Relaxed surfaces of Sb8S3 (R-3m)

Miller indices refer to the conventional cell with roughly a = 4.2 Å, c = 62.4 Å. A slab's termination, or an adsorbate's site, needn't be the most stable one. Unless it was free, the lattice is the bulk crystal's, which may come from another functional.

A (1 1 -2 12) slab (18 S and 48 Sb atoms), relaxed in r2SCAN+D4 with the first 24 atoms held:
66
Lattice="7.1786 0 0 2.3929 22.3424 0 0 0 25.5088" pbc="T T F"
Sb 7.179 7.291 10.671
Sb 7.179 19.257 10.989
Sb 1.196 2.671 11.057
S 3.589 14.215 11.206
S 4.786 20.475 11.475
Sb 4.786 9.677 11.624
Sb 8.375 15.433 11.692
Sb 5.982 5.057 12.01
Sb 2.393 11.145 12.211
S 5.982 16.961 12.303
Sb 7.179 0.434 12.395
Sb 3.589 6.522 12.596
Sb 3.589 18.488 12.913
Sb 4.786 1.902 12.981
S 7.179 13.446 13.13
S 8.375 19.706 13.4
Sb 1.196 8.908 13.549
Sb 4.786 14.664 13.617
Sb 2.393 4.288 13.934
Sb 5.982 10.376 14.135
S 2.393 16.192 14.227
Sb 5.982 22.007 14.319
Sb 7.179 5.753 14.52
Sb 7.179 17.719 14.838
Sb 2.315 4.153 7.418
Sb 4.996 10.005 7.483
S 3.636 15.432 7.606
Sb 7.234 20.703 7.601
S 5.126 21.93 7.82
Sb 3.47 7.585 7.977
Sb 8.714 16.541 8.056
Sb 6.046 6.415 8.154
Sb 0.371 2.26 8.342
Sb 3.187 12.022 8.324
S 6.034 18.669 8.461
Sb 4.939 3.712 8.862
Sb 3.935 20.099 9.077
S 7.499 14.785 9.34
Sb 1.517 10.178 9.665
Sb 5.883 11.518 9.731
Sb 4.716 16.014 9.826
S 8.283 21.287 9.753
Sb 2.372 5.839 10.014
S 2.458 17.598 10.144
Sb 3.709 1.493 10.427
Sb 1.203 1.193 14.867
S 3.671 12.635 15.004
S 4.83 19.096 14.967
Sb 4.924 7.953 15.398
Sb 8.186 13.944 15.758
Sb 6.086 3.465 15.886
S 5.867 15.272 16.209
Sb 2.079 9.169 16.292
Sb 3.58 4.776 16.481
Sb 2.578 21.459 16.532
Sb 3.021 16.955 16.695
Sb 4.726 0.612 16.797
S 7.085 12.071 16.932
S 8.19 18.385 16.986
Sb 4.843 13.178 17.137
Sb 6.598 8.718 17.586
S 2.262 14.941 17.797
Sb 1.425 6.782 18.069
Sb 2.219 0.142 18.377
Sb 7.184 4.288 18.409
Sb 2.547 3.003 18.521

A (1 2 -3 11) slab (24 S and 64 Sb atoms), relaxed in r2SCAN+D4 with the first 33 atoms held:
88
Lattice="10.9655 0 0 -3.9163 21.3358 0 0 0 24.8543" pbc="T T F"
S 0.783 0.872 10.964
Sb 7.049 5.03 11.031
Sb 9.399 3.387 11.102
Sb 2.35 9.274 11.118
Sb -0.783 20.827 11.098
Sb 4.7 7.634 11.19
Sb -2.35 13.521 11.206
Sb 3.916 17.416 11.21
S 1.567 19.122 11.154
Sb 0 11.877 11.277
S 6.266 16.036 11.344
S 7.833 0.556 12.283
Sb 3.133 4.714 12.35
Sb 5.483 3.071 12.421
Sb -1.567 8.958 12.437
Sb 6.266 20.511 12.417
Sb 0.783 7.317 12.509
Sb 4.7 13.204 12.525
Sb 0 17.1 12.529
S -2.35 18.805 12.473
Sb 7.049 11.561 12.596
S 2.35 15.719 12.663
S 3.916 0.239 13.602
Sb 1.567 2.755 13.74
Sb -0.783 4.398 13.669
Sb 2.35 20.194 13.736
Sb 7.833 7.001 13.828
Sb 5.483 8.641 13.757
Sb 0.783 12.888 13.845
Sb 7.049 16.784 13.849
S 4.7 18.489 13.792
Sb 3.133 11.245 13.916
S -1.567 15.403 13.983
Sb 0.945 11.856 7.134
Sb 4.334 8.345 7.345
Sb 4.582 0.288 7.432
Sb -0.46 9.38 7.373
Sb -0.871 14.019 7.392
S 2.335 19.805 7.357
Sb 8.957 5.905 7.525
Sb 4.161 5.476 7.676
Sb 5.105 17.796 7.653
Sb 5.701 13.751 7.924
S 6.845 16.077 7.961
Sb 6.719 4.244 8.315
S -0.985 19.971 8.471
Sb 0.148 0.484 8.57
S 8.88 1.417 8.555
Sb 1.737 7.983 8.604
Sb 8.105 12.383 8.616
Sb 0.91 18.234 8.814
S 3.349 16.521 8.878
Sb 8.714 8.123 9.36
Sb 6.021 9.483 9.416
Sb 1.385 13.528 9.397
S 5.265 1.287 9.536
Sb 2.489 4.001 9.578
S 5.611 19.168 9.685
Sb -0.092 5.49 9.76
Sb 3.456 21.147 9.798
Sb 4.141 12.252 9.89
Sb -3.022 17.603 10.19
S -0.773 16.214 10.386
S 10.63 0.048 14.663
Sb -0.792 10.615 14.915
Sb 6.102 3.973 15.137
Sb 1.498 8.197 15.233
Sb 7.871 12.336 15.19
Sb 2.924 16.047 15.303
Sb -1.272 20.213 15.349
Sb 4.107 6.817 15.443
Sb 8.766 2.722 15.459
S 0.402 18.312 15.554
S 4.74 14.389 15.696
S 3.16 21.055 15.831
Sb 5.311 19.698 15.891
S -3.277 17.908 16.091
Sb 2.125 4.096 16.183
Sb -1.081 16.43 16.24
Sb 8.396 8.229 16.33
S 1.184 14.885 16.405
Sb 3.676 12.309 16.53
Sb 4.34 2.492 17.11
Sb 6.205 11.036 17.145
S 3.671 0.134 17.209
Sb -0.19 6.864 17.264
Sb -0.507 4.014 17.481
Sb 5.692 8.182 17.502

A (0 2 -2 13) slab (21 S and 56 Sb atoms), relaxed in r2SCAN+D4 with the first 30 atoms held:
77
Lattice="4.1446 0 0 2.0723 44.3148 0 0 0 27.4733" pbc="T T F"
Sb 2.072 0.996 11.851
Sb 2.072 14.669 11.866
S 4.145 31.888 11.931
Sb 2.072 42.486 12.07
Sb 2.072 29.148 12.181
S 4.145 12.709 12.408
Sb 4.145 40.585 12.635
Sb 4.145 27.247 12.747
S 2.072 37.845 12.886
Sb 2.072 10.749 12.951
Sb 2.072 24.422 12.965
Sb 4.145 22.524 13.532
Sb 4.145 36.197 13.546
S 4.145 9.101 13.611
Sb 2.072 19.698 13.751
Sb 2.072 6.36 13.862
S 2.072 34.237 14.089
Sb 4.145 17.798 14.316
Sb 4.145 4.46 14.427
Sb 2.072 1.634 14.646
S 2.072 15.058 14.567
Sb 4.145 32.276 14.632
Sb 4.145 13.41 15.227
Sb 2.072 44.051 15.212
S 2.072 30.628 15.292
Sb 4.145 41.226 15.431
Sb 4.145 27.888 15.542
S 2.072 11.449 15.769
Sb 2.072 39.325 15.996
Sb 2.072 25.987 16.108
Sb 2.072 10.016 7.395
Sb 4.145 8.068 7.626
Sb 2.072 4.718 8.035
S 2.072 17.399 8.218
Sb 4.145 2.834 8.449
Sb 4.145 15.97 8.642
Sb 4.145 44.258 8.935
Sb 2.072 42.34 9.183
Sb 2.072 29.269 9.348
S 2.072 13.722 9.47
Sb 4.145 31.276 9.451
Sb 4.145 11.911 9.703
Sb 4.145 26.281 9.879
Sb 2.072 24.367 10.021
S 4.145 39.133 9.999
Sb 2.072 37.66 10.35
Sb 4.145 7.778 10.486
S 2.072 10.263 10.473
Sb 4.145 21.485 10.587
Sb 2.072 5.818 10.817
Sb 2.072 19.582 10.825
S 4.145 16.318 11.163
S 4.145 35.42 11.222
Sb 4.145 2.953 11.372
Sb 2.072 33.581 11.422
Sb 4.145 9.42 16.326
Sb 4.145 22.719 16.484
Sb 2.072 20.821 16.651
S 4.145 36.796 16.766
S 2.072 7.739 16.932
S 4.145 33.129 16.973
Sb 2.072 35.018 16.958
Sb 4.145 18.051 17.116
Sb 2.072 16.087 17.2
Sb 4.145 4.601 17.316
Sb 2.072 2.69 17.58
S 4.145 13.778 17.698
Sb 2.072 30.942 17.819
Sb 2.072 44.205 18.095
S 4.145 29.457 18.18
Sb 2.072 12.059 18.323
Sb 4.145 42.28 18.285
S 4.145 10.349 18.829
Sb 2.072 39.544 18.856
Sb 4.145 37.546 19.113
Sb 2.072 8.09 19.485
S 4.145 6.665 19.914

A (0 2 -2 13) slab (30 S and 80 Sb atoms), relaxed in r2SCAN+D4 with the first 30 atoms held:
110
Lattice="4.1446 0 0 2.0723 44.3148 0 0 0 32.5147" pbc="T T F"
S 2.072 34.237 14.089
Sb 4.145 17.798 14.316
Sb 4.145 4.46 14.427
Sb 2.072 1.634 14.646
S 2.072 15.058 14.567
Sb 4.145 32.276 14.632
Sb 4.145 13.41 15.227
Sb 2.072 44.051 15.212
S 2.072 30.628 15.292
Sb 4.145 41.226 15.431
Sb 4.145 27.888 15.542
S 2.072 11.449 15.769
Sb 2.072 39.325 15.996
Sb 2.072 25.987 16.108
S 4.145 36.585 16.247
Sb 4.145 9.489 16.312
Sb 4.145 23.162 16.326
Sb 2.072 21.264 16.893
Sb 2.072 34.937 16.907
S 2.072 7.841 16.972
Sb 4.145 18.439 17.112
Sb 4.145 5.101 17.223
S 4.145 32.977 17.45
Sb 2.072 16.538 17.677
Sb 2.072 3.2 17.788
S 4.145 13.798 17.927
Sb 4.145 0.375 18.007
Sb 2.072 31.016 17.993
Sb 2.072 12.15 18.587
Sb 4.145 42.792 18.573
Sb 2.072 9.694 7.55
Sb 4.145 7.705 7.717
Sb 2.072 4.743 7.844
S 2.072 17.75 8.142
Sb 4.145 2.863 8.318
Sb 4.145 16.286 8.45
Sb 4.145 44.201 8.759
S 2.072 13.935 9.112
Sb 2.072 29.471 9.309
Sb 4.145 31.447 9.288
Sb 2.072 42.345 9.312
Sb 4.145 12.098 9.458
Sb 4.145 26.322 9.684
S 4.145 39.085 9.922
S 2.072 10.351 9.972
Sb 2.072 24.377 9.961
Sb 2.072 37.613 10.34
Sb 4.145 21.265 10.463
Sb 4.145 7.702 10.563
Sb 2.072 5.723 10.754
S 4.145 16.4 10.97
S 4.145 35.386 10.975
Sb 2.072 19.414 11.078
Sb 4.145 3.007 11.204
Sb 2.072 33.613 11.307
Sb 2.072 1.058 11.549
Sb 2.072 14.696 11.532
S 4.145 12.684 11.886
S 4.145 31.855 11.883
Sb 2.072 29.29 12.179
Sb 2.072 42.686 12.203
Sb 4.145 27.317 12.428
Sb 4.145 40.743 12.588
Sb 2.072 24.407 12.823
S 2.072 37.895 12.882
Sb 2.072 10.744 13.166
Sb 4.145 22.46 13.159
Sb 4.145 36.17 13.515
Sb 2.072 6.291 13.745
S 4.145 9.193 13.796
Sb 2.072 19.766 13.976
S 4.145 29.296 18.034
Sb 2.072 26.367 18.946
Sb 2.072 39.777 18.983
Sb 4.145 24.402 19.239
Sb 4.145 37.803 19.369
S 4.145 10.227 19.702
Sb 2.072 21.735 19.986
Sb 2.072 8.166 20.069
Sb 4.145 19.788 20.309
S 2.072 34.95 20.441
Sb 4.145 33.222 20.62
Sb 2.072 3.33 20.67
S 4.145 6.484 20.667
Sb 2.072 17.019 20.692
Sb 4.145 1.422 20.944
Sb 4.145 15.054 21.023
S 2.072 31.211 21.298
Sb 4.145 42.874 21.463
S 2.072 12.54 21.628
Sb 4.145 29.127 21.694
Sb 2.072 40.974 21.8
Sb 4.145 10.814 22.134
Sb 4.145 24.711 22.175
Sb 4.145 38.052 22.215
S 2.072 27.513 22.354
S 2.072 8.97 22.456
Sb 2.072 36.125 22.697
Sb 2.072 22.874 22.76
Sb 4.145 6.666 23.197
Sb 4.145 19.925 23.195
S 4.145 33.526 23.166
S 2.072 5.221 23.543
Sb 2.072 18.034 23.577
Sb 2.072 31.879 23.738
Sb 4.145 15.126 23.892
S 4.145 29.972 23.989
Sb 2.072 13.155 24.107
Sb 2.072 27.672 24.892
S 4.145 26.22 25.187

A (11-29) slab (18 S and 48 Sb atoms), relaxed in r2SCAN+D4 with the first 24 atoms held:
66
Lattice="7.1786 0 0 -1.1964 21.6592 0 0 0 26.1435" pbc="T T F"
Sb 0 4.016 11.11
Sb 4.786 18.299 11.063
Sb 1.196 12.559 11.507
S 2.393 19.875 11.535
Sb 4.786 5.531 11.564
Sb 5.982 14.074 11.961
Sb 0 21.451 12.008
Sb 2.393 7.992 12.301
S 5.982 1.048 12.384
S 3.589 16.448 12.672
Sb 0 9.504 12.754
Sb 1.196 17.704 13.048
Sb 3.589 3.422 13.095
Sb 1.196 4.936 13.549
Sb 4.786 11.964 13.492
S 5.982 19.28 13.52
Sb 2.393 13.479 13.946
Sb 3.589 20.856 13.993
Sb 5.982 7.397 14.286
S 2.393 0.453 14.369
Sb 3.589 8.909 14.739
S 0 15.853 14.657
Sb 4.786 17.109 15.033
Sb 0 2.827 15.08
Sb 6.429 5.37 7.471
Sb 2.689 13.021 7.52
Sb 4.533 7.439 7.707
Sb 0.187 14.493 7.842
S 2.535 20.796 7.852
Sb 2.336 10.239 8.162
Sb -0.473 10.52 8.235
Sb 1.156 0.907 8.355
S 6.11 2.057 8.462
Sb 3.771 4.97 8.885
S 3.77 17.462 8.961
Sb 1.748 18.898 9.148
Sb 5.509 12.888 9.296
S -1.058 20.575 9.469
Sb 0.952 6.24 9.582
Sb 4.972 0.308 9.775
Sb 2.241 14.631 9.852
Sb 5.86 8.578 10.141
S 2.34 1.683 10.409
Sb 3.494 10.22 10.803
S -0.009 16.935 11.063
Sb 4.908 4.534 15.373
Sb 1.404 11.389 15.684
S 2.23 18.891 15.936
Sb 0.054 20.425 15.966
Sb 5.933 12.38 16.081
S 3.568 15.17 16.123
S 5.666 0.133 16.227
Sb 2.214 6.755 16.376
Sb -0.346 7.889 16.965
Sb 0.439 16.373 17.206
S 5.868 18.01 17.379
Sb 1.304 4.134 17.512
Sb 4.051 3.446 17.83
Sb 3.157 20.319 17.757
S 1.135 21.632 17.939
Sb 4.948 10.474 18.062
Sb 2.615 12.135 18.273
S -0.695 14.517 18.422
Sb 4.028 14.838 18.478
Sb 3.366 7.969 18.686
Sb 5.457 6.017 18.761

A (0 1 -1 41) slab (24 S and 64 Sb atoms), relaxed in r2SCAN+D4 with the first 38 atoms held:
88
Lattice="4.1446 0 0 2.0723 53.2613 0 0 0 27.6494" pbc="T T F"
S 4.145 50.274 11.335
Sb 4.145 8.723 11.378
S 4.145 3.675 11.727
S 2.072 10.336 12.12
Sb 2.072 20.733 12.13
Sb 2.072 51.887 12.076
Sb 2.072 31.164 12.221
Sb 2.072 41.596 12.315
Sb 2.072 15.709 12.538
Sb 2.072 26.141 12.632
Sb 2.072 36.572 12.723
S 2.072 46.969 12.733
Sb 2.072 5.417 12.777
S 2.072 0.369 13.126
S 4.145 7.03 13.518
Sb 4.145 17.427 13.528
Sb 4.145 48.581 13.475
Sb 4.145 27.858 13.619
Sb 4.145 38.29 13.713
Sb 4.145 12.403 13.936
Sb 4.145 22.835 14.03
Sb 4.145 33.266 14.121
S 4.145 43.663 14.131
Sb 4.145 2.112 14.175
S 2.072 50.324 14.524
S 2.072 3.724 14.917
Sb 2.072 14.121 14.927
Sb 2.072 45.276 14.873
Sb 2.072 24.552 15.018
Sb 2.072 34.984 15.111
Sb 2.072 9.097 15.335
Sb 2.072 19.529 15.428
Sb 2.072 29.96 15.519
S 2.072 40.357 15.529
Sb 4.145 52.067 15.573
S 4.145 47.018 15.922
S 4.145 0.419 16.315
Sb 4.145 41.97 16.271
S 4.145 6.485 7.138
Sb 2.072 8.16 7.966
S 2.072 3.443 8.423
Sb 4.145 25.789 8.546
Sb 4.145 36.318 8.634
S 4.145 9.74 8.934
Sb 4.145 46.595 8.867
Sb 4.145 4.97 9.108
Sb 2.072 38.133 9.247
Sb 2.072 22.303 9.739
Sb 2.072 27.361 9.692
S 4.145 0.277 9.937
Sb 2.072 32.858 9.905
Sb 2.072 43.09 9.896
Sb 2.072 11.851 10.048
Sb 2.072 48.119 10.053
S 2.072 6.992 10.201
Sb 2.072 1.845 10.653
S 4.145 13.231 10.682
Sb 4.145 23.98 10.751
Sb 4.145 34.563 10.923
Sb 4.145 44.723 11.015
Sb 4.145 19.023 11.148
Sb 4.145 29.477 11.253
Sb 4.145 39.827 11.322
Sb 4.145 10.866 16.328
Sb 4.145 21.216 16.396
Sb 4.145 31.67 16.501
Sb 4.145 5.97 16.634
Sb 4.145 16.13 16.726
Sb 4.145 26.713 16.898
S 4.145 37.462 16.968
Sb 2.072 48.849 16.996
S 2.072 43.701 17.449
Sb 2.072 2.574 17.596
Sb 2.072 38.842 17.602
Sb 2.072 17.835 17.745
S 4.145 50.416 17.713
Sb 2.072 7.603 17.753
Sb 2.072 28.39 17.911
Sb 2.072 23.332 17.957
Sb 2.072 12.56 18.403
Sb 4.145 45.723 18.542
S 4.145 40.953 18.715
Sb 4.145 4.098 18.783
Sb 4.145 14.375 19.016
Sb 4.145 24.904 19.103
S 2.072 47.25 19.226
Sb 2.072 42.533 19.683
S 4.145 44.208 20.512

A (11-29) slab (36 S and 96 Sb atoms), relaxed in r2SCAN+D4 with the first 50 atoms held:
132
Lattice="14.3573 0 0 -1.1964 21.6592 0 0 0 26.2479" pbc="T T F"
Sb 1.196 10.18 11.11
Sb 8.375 10.18 11.11
S 2.393 17.495 11.139
S 9.572 17.495 11.139
Sb 4.786 3.152 11.168
Sb 11.964 3.152 11.168
Sb 5.982 11.695 11.564
Sb 13.161 11.695 11.564
Sb 0 19.071 11.611
Sb 7.179 19.071 11.611
Sb 2.393 5.613 11.905
Sb 9.572 5.613 11.905
S 4.786 20.328 11.988
S 11.964 20.328 11.988
S 3.589 14.068 12.275
S 10.768 14.068 12.275
Sb 0 7.124 12.358
Sb 7.179 7.124 12.358
Sb 3.589 1.042 12.699
Sb 10.768 1.042 12.699
Sb 1.196 15.325 12.652
Sb 8.375 15.325 12.652
Sb 4.786 9.585 13.095
Sb 11.964 9.585 13.095
S 5.982 16.901 13.124
S 13.161 16.901 13.124
Sb 1.196 2.557 13.153
Sb 8.375 2.557 13.153
Sb 2.393 11.1 13.549
Sb 9.572 11.1 13.549
Sb 3.589 18.477 13.596
Sb 10.768 18.477 13.596
Sb 5.982 5.018 13.89
Sb 13.161 5.018 13.89
S 1.196 19.733 13.973
S 8.375 19.733 13.973
Sb 3.589 6.53 14.343
Sb 10.768 6.53 14.343
S 0 13.474 14.26
S 7.179 13.474 14.26
Sb 4.786 14.73 14.637
Sb 11.964 14.73 14.637
Sb 0 0.447 14.684
Sb 7.179 0.447 14.684
Sb 4.786 1.962 15.138
Sb 11.964 1.962 15.138
Sb 1.196 8.99 15.08
Sb 8.375 8.99 15.08
S 2.393 16.306 15.109
S 9.572 16.306 15.109
Sb 1.247 10.17 6.897
Sb 5.595 4.715 7.514
S 2.335 18.547 7.538
Sb -0.258 7.816 7.617
Sb -0.444 12.36 7.632
Sb 7.708 12.533 7.682
Sb 2.392 6.786 7.775
Sb 9.465 7.192 7.793
Sb 6.775 8.358 7.884
Sb 0.078 20.301 8.033
Sb 7.038 20.218 8.055
S 4.948 21.446 8.102
S 12.148 21.565 8.357
Sb 3.846 2.682 8.561
S 11.019 15.042 8.576
S 3.599 15.108 8.661
Sb 8.922 16.244 8.673
Sb 5.578 10.902 8.792
Sb 1.63 16.574 8.837
Sb 8.265 4.841 9.011
Sb 2.058 11.911 8.99
Sb 9.782 2.451 9.081
Sb 12.122 10.618 9.093
S 5.951 18.235 9.074
S 13.27 18.331 9.067
Sb 1.541 4.295 9.277
S 7.337 14.398 9.357
Sb 3.768 19.646 9.517
Sb 11.153 19.76 9.611
Sb 9.772 12.232 9.679
Sb 5.744 6.538 9.816
Sb 13.119 6.35 9.89
Sb 3.268 7.877 10.242
S 1.107 21.031 10.158
S 8.201 20.95 10.164
Sb 10.68 7.804 10.344
Sb 0.124 1.896 10.582
S -0.051 14.55 10.605
Sb 7.353 1.627 10.685
Sb 4.87 15.617 10.713
Sb 12.046 15.804 10.833
Sb 7.097 17.998 15.415
Sb -0.085 18.184 15.535
Sb 12.986 10.515 15.563
S 4.836 19.252 15.643
Sb 5.859 10.246 15.666
Sb 9.659 4.339 15.904
Sb 2.714 4.265 16.006
S 3.679 12.77 16.09
S 10.942 12.851 16.084
Sb 0.238 5.605 16.432
Sb 7.22 5.793 16.358
Sb 7.99 14.041 16.637
Sb 9.371 21.569 16.569
Sb 1.018 14.155 16.731
S 11.806 19.403 16.891
Sb 4.441 7.847 16.971
Sb 8.217 1.524 17.155
Sb 12.075 7.301 17.237
Sb 10.558 9.691 17.167
S 5.873 15.471 17.181
S 13.192 15.566 17.174
Sb 3.924 0.231 17.258
Sb 3.156 17.228 17.411
Sb 0.404 1.24 17.456
Sb 10.221 17.557 17.575
S 1.187 18.694 17.587
Sb 2.136 9.46 17.687
S 8.124 18.759 17.672
S 6.995 12.237 17.891
S -0.162 12.355 18.146
Sb 4.707 13.5 18.215
Sb 12.105 13.583 18.193
Sb 13.564 3.784 18.364
Sb 10.875 4.95 18.455
Sb 3.591 5.356 18.473
Sb 6.24 4.326 18.631
Sb 11.435 21.268 18.566
Sb 5.229 21.442 18.616
Sb 0.388 7.428 18.734
S 2.451 15.254 18.709
Sb 4.735 1.972 19.351

A (0 2 -2 13) slab (21 S and 56 Sb atoms), relaxed in r2SCAN+D4 with the first 33 atoms held:
77
Lattice="4.1446 0 0 2.0723 44.3148 0 0 0 26.7687" pbc="T T F"
Sb 4.145 25.043 11.147
S 4.145 11.62 11.226
Sb 4.145 38.717 11.161
Sb 2.072 22.218 11.366
Sb 2.072 8.88 11.477
S 2.072 36.756 11.704
Sb 4.145 20.318 11.931
Sb 4.145 6.979 12.042
S 2.072 17.577 12.181
Sb 4.145 34.796 12.247
Sb 2.072 4.154 12.261
Sb 4.145 2.256 12.827
Sb 4.145 15.929 12.841
S 2.072 33.148 12.907
Sb 4.145 43.746 13.046
Sb 4.145 30.407 13.157
S 2.072 13.969 13.384
Sb 2.072 41.845 13.611
Sb 2.072 28.507 13.723
Sb 4.145 12.008 13.927
Sb 4.145 25.681 13.941
S 4.145 39.105 13.862
Sb 2.072 23.784 14.508
Sb 2.072 37.457 14.522
S 2.072 10.36 14.587
Sb 4.145 20.958 14.726
Sb 4.145 7.62 14.838
S 4.145 35.496 15.065
Sb 2.072 19.058 15.292
Sb 2.072 5.72 15.403
S 4.145 16.317 15.542
Sb 4.145 2.894 15.622
Sb 2.072 33.536 15.608
Sb 4.145 28.822 7.388
S 4.145 41.425 7.531
Sb 2.072 26.885 7.725
Sb 2.072 40.004 7.959
Sb 4.145 23.994 8.235
Sb 2.072 22.066 8.481
Sb 2.072 8.979 8.646
S 4.145 37.681 8.695
Sb 4.145 10.993 8.763
Sb 2.072 31.345 9.074
Sb 4.145 6.025 9.177
Sb 2.072 36.003 9.212
S 4.145 18.879 9.32
Sb 2.072 4.102 9.356
Sb 2.072 17.396 9.646
Sb 4.145 1.242 9.898
S 4.145 34.219 9.891
Sb 4.145 43.65 10.144
Sb 4.145 29.813 10.232
S 4.145 15.154 10.43
S 2.072 40.379 10.476
Sb 2.072 13.347 10.629
Sb 2.072 26.987 10.631
Sb 2.072 0.942 15.986
Sb 2.072 14.587 16.139
S 4.145 12.79 16.338
S 4.145 31.85 16.251
Sb 2.072 42.423 16.429
Sb 2.072 28.642 16.61
Sb 4.145 26.727 16.867
S 2.072 37.984 16.899
Sb 2.072 10.543 17.126
Sb 4.145 40.776 17.309
Sb 2.072 23.868 17.411
S 4.145 9.066 17.455
Sb 4.145 21.939 17.584
Sb 4.145 36.215 17.558
Sb 4.145 16.947 18.005
Sb 2.072 18.963 18.123
S 2.072 34.527 18.078
Sb 2.072 5.746 18.307
Sb 4.145 3.817 18.535
Sb 4.145 32.218 18.787
S 2.072 30.808 19.231

A (01-18) slab with CO added as an adsorbate (1 C, 1 O, 18 S and 48 Sb atoms), relaxed in RPBE with the first 43 atoms held:
68
Lattice="8.2966 0 0 0 22.6674 0 0 0 24.0478" pbc="T T F"
S 8.039 0.029 6.096
S 2.613 1.907 6.137
Sb 1.981 20.687 6.709
Sb 5.81 21.813 6.764
S 6.406 3.103 6.914
S 0.075 19.049 6.959
S 3.977 19.055 6.958
Sb 4.158 14.689 7.303
Sb 8.28 14.705 7.297
Sb 0.39 1.959 7.544
Sb 0.002 10.076 7.494
Sb 4.164 10.084 7.52
Sb 2.064 12.001 7.493
Sb 2.082 16.723 7.517
Sb 6.211 16.744 7.509
Sb 6.231 12.026 7.564
Sb 4.509 1.698 7.777
Sb 6.26 7.303 7.915
Sb 0.102 5.39 8.034
Sb 4.169 5.404 8.005
Sb 2.13 7.402 7.967
S 2.074 21.149 9.146
S 6.222 21.149 9.146
Sb 0 19.142 9.531
Sb 4.148 19.142 9.531
S 2.074 17.419 10.049
S 6.222 17.419 10.049
Sb 0 14.768 10.134
Sb 4.148 14.768 10.134
Sb 2.074 12.795 10.535
Sb 6.222 12.795 10.535
Sb 0 10.042 10.573
Sb 4.148 10.042 10.573
Sb 0 5.318 11.012
Sb 4.148 5.318 11.012
Sb 2.074 8.07 10.975
Sb 6.222 8.07 10.975
Sb 2.074 3.345 11.414
Sb 6.222 3.345 11.414
S 0 0.693 11.498
S 4.148 0.693 11.498
Sb 2.074 21.638 12.017
Sb 6.222 21.638 12.017
S 0.031 19.622 12.512
S 4.08 19.618 12.504
Sb 2 12.673 13.514
Sb 6.215 12.707 13.544
Sb 8.255 10.709 13.61
Sb 4.138 10.785 13.635
Sb 4.158 1.414 14.034
Sb 8.291 1.434 14.025
Sb 4.148 6.138 13.999
Sb 6.219 8.064 14.047
Sb 0.028 6.163 14.107
Sb 2.084 8.086 14.07
Sb 6.214 3.46 14.243
Sb 2.089 3.452 14.252
Sb 5.553 16.343 14.447
Sb 1.942 16.025 14.619
S 1.998 21.812 14.596
S 6.368 21.835 14.578
Sb 4.407 19.138 14.935
Sb 0.063 20.204 14.907
S 2.225 18.279 15.735
S 3.889 15.112 15.838
C 0.249 15.462 16.094
S 7.255 16.87 16.188
O 0.154 14.457 16.727

A (01-18) slab with CO added as an adsorbate (1 C, 1 O, 18 S and 48 Sb atoms), relaxed in RPBE with the first 43 atoms held:
68
Lattice="8.2966 0 0 0 22.6674 0 0 0 24.0478" pbc="T T F"
S 8.039 0.029 6.096
S 2.613 1.907 6.137
Sb 1.981 20.687 6.709
Sb 5.81 21.813 6.764
S 6.406 3.103 6.914
S 0.075 19.049 6.959
S 3.977 19.055 6.958
Sb 4.158 14.689 7.303
Sb 8.28 14.705 7.297
Sb 0.39 1.959 7.544
Sb 0.002 10.076 7.494
Sb 4.164 10.084 7.52
Sb 2.064 12.001 7.493
Sb 2.082 16.723 7.517
Sb 6.211 16.744 7.509
Sb 6.231 12.026 7.564
Sb 4.509 1.698 7.777
Sb 6.26 7.303 7.915
Sb 0.102 5.39 8.034
Sb 4.169 5.404 8.005
Sb 2.13 7.402 7.967
S 2.074 21.149 9.146
S 6.222 21.149 9.146
Sb 0 19.142 9.531
Sb 4.148 19.142 9.531
S 2.074 17.419 10.049
S 6.222 17.419 10.049
Sb 0 14.768 10.134
Sb 4.148 14.768 10.134
Sb 2.074 12.795 10.535
Sb 6.222 12.795 10.535
Sb 0 10.042 10.573
Sb 4.148 10.042 10.573
Sb 0 5.318 11.012
Sb 4.148 5.318 11.012
Sb 2.074 8.07 10.975
Sb 6.222 8.07 10.975
Sb 2.074 3.345 11.414
Sb 6.222 3.345 11.414
S 0 0.693 11.498
S 4.148 0.693 11.498
Sb 2.074 21.638 12.017
Sb 6.222 21.638 12.017
S 0.035 19.621 12.487
S 4.132 19.729 12.668
Sb 2.059 12.671 13.521
Sb 6.199 12.663 13.533
Sb 4.134 10.729 13.613
Sb 8.287 10.722 13.64
Sb 0 1.438 14.007
Sb 4.157 1.426 14.029
Sb 4.161 6.143 14.005
Sb 6.232 8.075 14.045
Sb 0.018 6.156 14.098
Sb 2.079 8.073 14.066
Sb 6.207 3.473 14.245
Sb 2.097 3.459 14.251
S 1.898 21.874 14.573
S 6.421 21.856 14.621
Sb 2.749 15.984 14.914
Sb 5.629 15.992 14.89
Sb 8.288 20.088 14.911
Sb 4.157 19.938 15.176
S 2.339 18.27 15.826
S 6.01 18.294 15.802
S 4.209 15.025 16.664
C 0.084 15.28 18.508
O 0.098 15.422 19.639
